Relaxed surfaces of InSBr (R3m)

Miller indices refer to the conventional cell with roughly a = 3.9 Å, c = 19.4 Å. A slab's termination, or an adsorbate's site, needn't be the most stable one. Unless it was free, the lattice is the bulk crystal's, which may come from another functional.

A (0001) slab (2 Br, 2 In and 2 S atoms), relaxed in r2SCAN+rVV10 with the first 3 atoms held:
6
Lattice="3.9385 0 0 -1.9693 3.4108 0 0 0 24.3368" pbc="T T F"
Br 1.969 1.137 10.692
S 0 2.274 13.645
In 0 0 14.709
S 0 0 7.157
In 1.969 1.137 8.252
Br 0 0 17.148

A (11-20) slab (9 Br, 9 In and 9 S atoms), relaxed in r2SCAN+rVV10 with the first 9 atoms held:
27
Lattice="6.8217 0 0 2.2739 6.4748 0 0 0 30.094" pbc="T T F"
In 3.411 0.007 13.078
Br 3.411 2.466 13.078
S 7.959 5.418 13.078
In 6.822 0.007 15.047
Br 6.822 2.466 15.047
S 4.548 5.418 15.047
In 3.411 0.007 17.016
Br 3.411 2.466 17.016
S 7.959 5.418 17.016
Br 5.82 0.516 5.535
In 2.776 6.035 7.217
S 4.514 4.374 7.258
Br 2.144 1.506 8.199
In 5.647 5.722 8.899
S 8.064 5.342 9.155
Br 6.598 2.463 11.005
In 0.003 0.005 11.108
S 4.528 5.4 11.162
S 4.528 5.4 18.932
In 0.003 0.005 18.986
Br 6.598 2.463 19.089
S 8.064 5.342 20.939
In 5.647 5.722 21.195
Br 2.144 1.506 21.895
S 4.514 4.374 22.836
In 2.776 6.035 22.877
Br 5.82 0.516 24.559

A (01-18) slab (16 Br, 16 In and 16 S atoms), relaxed in r2SCAN+rVV10 with the first 18 atoms held:
48
Lattice="7.877 0 0 0 11.1648 0 0 0 30.3963" pbc="T T F"
S 1.969 9.676 13.104
S 5.908 9.676 13.104
In 0 0.054 13.311
In 3.939 0.054 13.311
Br 1.969 4.259 13.336
Br 5.908 4.259 13.336
S 0 6.897 15.082
S 3.939 6.897 15.082
Br 0 1.48 15.314
Br 3.939 1.48 15.314
In 1.969 8.44 15.289
In 5.908 8.44 15.289
S 1.969 4.119 17.06
S 5.908 4.119 17.06
In 0 5.662 17.268
In 3.939 5.662 17.268
Br 1.969 9.866 17.292
Br 5.908 9.866 17.292
Br 0 3.397 5.699
S 0 7.051 7.301
S 3.939 7.016 7.566
In 0 4.63 7.838
In 1.855 7.881 8.87
In 6.022 7.881 8.87
Br 1.996 10.333 8.94
Br 5.881 10.333 8.94
S 1.987 3.672 9.055
S 5.89 3.672 9.055
In 3.939 5.123 9.116
Br 0 7.206 10.792
S 0 1.233 11.1
S 3.939 1.292 11.123
Br 3.939 6.895 11.057
In 1.933 2.752 11.422
In 5.944 2.752 11.422
S 3.939 1.405 19.002
S 0 1.468 18.999
Br 0 7.169 19.195
Br 3.939 7.175 19.18
In 2.011 2.92 19.339
In 5.866 2.92 19.339
In 0 10.706 20.605
S 2.035 9.658 21.144
S 5.842 9.658 21.144
In 3.939 0.017 21.198
Br 1.932 4.466 21.224
Br 5.945 4.466 21.224
Br 3.939 1.657 23.054

A (11-23) slab (18 Br, 18 In and 18 S atoms), relaxed in r2SCAN+rVV10 with the first 26 atoms held:
54
Lattice="6.8625 0 0 2.2604 13.4548 0 0 0 31.2964" pbc="T T F"
S 4.359 1.573 11.797
S 5.489 8.301 11.797
In 5.739 3.647 12.107
In 6.869 10.375 12.107
Br 1.196 3.258 12.822
Br 2.326 9.985 12.822
S 4.359 5.032 13.681
S 5.489 11.76 13.681
In 4.609 0.379 13.991
In 5.739 7.106 13.991
Br 1.196 6.716 14.706
Br 2.326 13.444 14.706
S 3.229 1.763 15.565
S 4.359 8.491 15.565
In 4.609 3.837 15.875
In 5.739 10.565 15.875
Br 6.928 3.448 16.59
Br 8.059 10.175 16.59
S 3.229 5.222 17.449
S 4.359 11.949 17.449
In 3.479 0.568 17.759
In 4.609 7.296 17.759
Br 5.798 0.179 18.474
Br 6.928 6.906 18.474
S 2.098 1.953 19.333
S 3.229 8.681 19.333
Br 5.625 11.83 6.399
Br 1.187 4.436 7.156
S 4.576 1.642 7.911
S 6.292 8.072 7.908
In 6.625 10.414 8.162
In 6.396 3.128 8.414
Br 2.184 11.426 8.522
In 5.337 0.108 9.611
Br 0.883 1.271 9.88
S 5.396 4.86 10.01
In 6.804 6.948 9.958
S 5.964 11.742 10.263
Br 2.239 6.61 10.835
In 3.366 4.099 19.588
In 4.33 10.866 19.611
Br 5.617 3.333 20.753
Br 6.441 10.481 21.106
S 3.268 12.245 21.442
In 2.285 0.871 21.523
S 2.495 5.292 21.58
In 3.67 7.554 21.572
Br 6.042 6.904 22.068
In 4.111 3.917 22.955
In 4.508 10.671 23.102
S 2.825 8.997 23.303
S 3.082 1.769 23.518
Br 5.797 11.764 24.869
Br 5.297 4.628 24.976
